Relaxed crystal structures

Fe5AlSi4 (R-3m), relaxed in r2SCAN:
{"group": "R-3m", "cell": {"a": 3.879, "c": 23.757}, "sites": [["Al", "3a", 0, 0, 0], ["Fe", "6c", 0, 0, 0.1023], ["Si", "6c", 0, 0, 0.1997], ["Fe", "6c", 0, 0, 0.2975], ["Si", "6c", 0, 0, 0.3989], ["Fe", "3b", 0, 0, 0.5]]}

Fe4Al3Si (C2/m), relaxed in r2SCAN:
{"group": "C2/m", "cell": {"a": 6.927, "b": 4.102, "c": 6.867, "beta": 107}, "sites": [["Fe", "4i", 0.1137, 0, 0.3894], ["Fe", "4i", 0.3706, 0, 0.1396], ["Al", "2a", 0, 0, 0], ["Al", "4i", 0.2661, 0, 0.7651], ["Si", "2d", 0, 0.5, 0.5]]}

Fe4Al3Si (R-3m), no spin, relaxed in r2SCAN:
{"group": "R-3m", "cell": {"a": 3.973, "c": 19.457}, "sites": [["Fe", "6c", 0, 0, 0.1278], ["Fe", "6c", 0, 0, 0.378], ["Al", "3a", 0, 0, 0], ["Al", "6c", 0, 0, 0.2519], ["Si", "3b", 0, 0, 0.5]]}
